Relaxed surfaces of MgIr3Ge2 (Pnma)

Miller indices refer to the conventional cell with roughly a = 6.3 Å, b = 4.0 Å, c = 14.5 Å. A slab's termination, or an adsorbate's site, needn't be the most stable one. Unless it was free, the lattice is the bulk crystal's, which may come from another functional.

A (001) slab (8 Ge, 12 Ir and 4 Mg atoms), relaxed in RPBE:
24
Lattice="4.1199 0 0 0 6.554 0 0 0 26.7409" pbc="T T F"
Ge 3.09 1.445 7.431
Mg 3.09 4.631 7.36
Ir 1.03 0.007 7.75
Ir 1.03 2.76 8.039
Ge 1.03 4.795 9.441
Ir 3.09 0.112 9.728
Ir 3.09 3.224 10.179
Ge 1.03 1.599 10.293
Ir 1.03 5.98 11.599
Ge 3.09 4.714 12.246
Ir 1.03 3.143 12.324
Mg 3.09 1.202 12.394
Mg 1.03 5.352 14.347
Ir 3.09 3.411 14.416
Ge 1.03 1.84 14.495
Ir 3.09 0.574 15.142
Ge 3.09 4.955 16.447
Ir 1.03 3.33 16.562
Ir 1.03 6.443 17.012
Ge 3.09 1.759 17.3
Ir 3.09 3.794 18.702
Ir 3.09 6.547 18.991
Ge 1.03 5.109 19.31
Mg 1.03 1.923 19.381

A (001) slab with H added as an adsorbate (16 Ge, 1 H, 24 Ir and 8 Mg atoms), relaxed in RPBE with the first 32 atoms held:
49
Lattice="4.1199 6.554 0 -4.1199 6.554 0 0 0 26.7409" pbc="T T F"
Mg -1.03 4.631 6.11
Mg -1.03 11.186 6.11
Ge -1.03 7.999 6.181
Ge 3.09 7.999 6.181
Ir -3.09 6.561 6.5
Ir 1.03 6.561 6.5
Ir 1.03 2.76 6.789
Ir 1.03 9.314 6.789
Ge 1.03 4.795 8.191
Ge 1.03 11.349 8.191
Ir -1.03 6.666 8.478
Ir 3.09 6.666 8.478
Ir -1.03 3.224 8.929
Ir -1.03 9.778 8.929
Ge -3.09 8.153 9.043
Ge 1.03 8.153 9.043
Ir -3.09 5.98 10.349
Ir 1.03 5.98 10.349
Ge -1.03 4.714 10.996
Ge -1.03 11.268 10.996
Ir 1.03 3.143 11.074
Mg -1.03 7.756 11.144
Mg 3.09 7.756 11.144
Ir 1.03 9.697 11.074
Mg -3.09 5.352 13.097
Mg 1.03 5.352 13.097
Ge 1.03 1.84 13.245
Ir -1.03 3.411 13.166
Ge 1.03 8.394 13.245
Ir -1.03 9.965 13.166
Ir -1.03 7.128 13.892
Ir 3.09 7.128 13.892
Ge -1.031 4.96 15.194
Ge 3.091 4.953 15.154
Ir 1.029 3.326 15.308
Ir 1.03 9.896 15.301
Ir -3.133 6.487 15.787
Ir 1.076 6.454 15.79
Ge -1.043 1.7 16.079
Ge -1.025 8.325 16.053
Ir -1.03 3.755 17.41
Ir -1.028 10.403 17.402
Ir -1.026 6.505 17.688
Ir 3.09 6.607 17.944
Ge -3.088 5.122 18.034
Ge 1.031 5.114 18.05
Mg 1.072 1.914 18.121
Mg 0.987 8.472 18.126
H 3.165 7.297 19.405

A (001) slab with OH added as an adsorbate (16 Ge, 1 H, 24 Ir, 8 Mg and 1 O atoms), relaxed in RPBE with the first 32 atoms held:
50
Lattice="4.1199 6.554 0 -4.1199 6.554 0 0 0 26.7409" pbc="T T F"
Mg -1.03 4.631 6.11
Mg -1.03 11.186 6.11
Ge -1.03 7.999 6.181
Ge 3.09 7.999 6.181
Ir -3.09 6.561 6.5
Ir 1.03 6.561 6.5
Ir 1.03 2.76 6.789
Ir 1.03 9.314 6.789
Ge 1.03 4.795 8.191
Ge 1.03 11.349 8.191
Ir -1.03 6.666 8.478
Ir 3.09 6.666 8.478
Ir -1.03 3.224 8.929
Ir -1.03 9.778 8.929
Ge -3.09 8.153 9.043
Ge 1.03 8.153 9.043
Ir -3.09 5.98 10.349
Ir 1.03 5.98 10.349
Ge -1.03 4.714 10.996
Ge -1.03 11.268 10.996
Ir 1.03 3.143 11.074
Mg -1.03 7.756 11.144
Mg 3.09 7.756 11.144
Ir 1.03 9.697 11.074
Mg -3.09 5.352 13.097
Mg 1.03 5.352 13.097
Ge 1.03 1.84 13.245
Ir -1.03 3.411 13.166
Ge 1.03 8.394 13.245
Ir -1.03 9.965 13.166
Ir -1.03 7.128 13.892
Ir 3.09 7.128 13.892
Ge -1.042 4.967 15.125
Ge 3.109 4.946 15.168
Ir 1.033 3.291 15.314
Ir 1.011 9.921 15.281
Ir 1.072 6.328 15.806
Ir -3.127 6.587 15.827
Ge -1.011 8.303 16.044
Ge 3.045 8.226 16.137
Ir -1.04 3.844 17.315
Ir -1.056 10.339 17.428
Ir -1.014 6.571 17.749
Ge -3.1 5.114 17.948
Ir 3.003 6.5 17.918
Ge 0.989 5.061 18.117
Mg 1.006 8.536 18.123
Mg 1.048 1.988 18.237
O -0.262 1.216 19.525
H 0.02 0.593 20.214

A (001) slab with OH added as an adsorbate (16 Ge, 1 H, 24 Ir, 8 Mg and 1 O atoms), relaxed in RPBE with the first 32 atoms held:
50
Lattice="4.1199 6.554 0 -4.1199 6.554 0 0 0 26.7409" pbc="T T F"
Mg -1.03 4.631 6.11
Mg -1.03 11.186 6.11
Ge -1.03 7.999 6.181
Ge 3.09 7.999 6.181
Ir -3.09 6.561 6.5
Ir 1.03 6.561 6.5
Ir 1.03 2.76 6.789
Ir 1.03 9.314 6.789
Ge 1.03 4.795 8.191
Ge 1.03 11.349 8.191
Ir -1.03 6.666 8.478
Ir 3.09 6.666 8.478
Ir -1.03 3.224 8.929
Ir -1.03 9.778 8.929
Ge -3.09 8.153 9.043
Ge 1.03 8.153 9.043
Ir -3.09 5.98 10.349
Ir 1.03 5.98 10.349
Ge -1.03 4.714 10.996
Ge -1.03 11.268 10.996
Ir 1.03 3.143 11.074
Mg -1.03 7.756 11.144
Mg 3.09 7.756 11.144
Ir 1.03 9.697 11.074
Mg -3.09 5.352 13.097
Mg 1.03 5.352 13.097
Ge 1.03 1.84 13.245
Ir -1.03 3.411 13.166
Ge 1.03 8.394 13.245
Ir -1.03 9.965 13.166
Ir -1.03 7.128 13.892
Ir 3.09 7.128 13.892
Ge -1.03 4.965 15.092
Ir 1.054 3.327 15.307
Ge 3.09 4.942 15.261
Ir 1.006 9.881 15.307
Ir -3.067 6.426 15.779
Ir 1.007 6.423 15.778
Ge -1.031 1.684 16.11
Ge -1.028 8.258 16.052
Ir -1.031 3.901 17.282
Ir -1.03 10.176 17.528
Ir 3.089 6.297 17.732
Ir -1.03 6.671 17.871
Ge -3.04 5.084 18.056
Ge 0.978 5.084 18.058
Mg 0.85 1.929 18.288
Mg 1.21 8.483 18.292
O 3.09 8.005 19.309
H 3.089 7.52 20.155
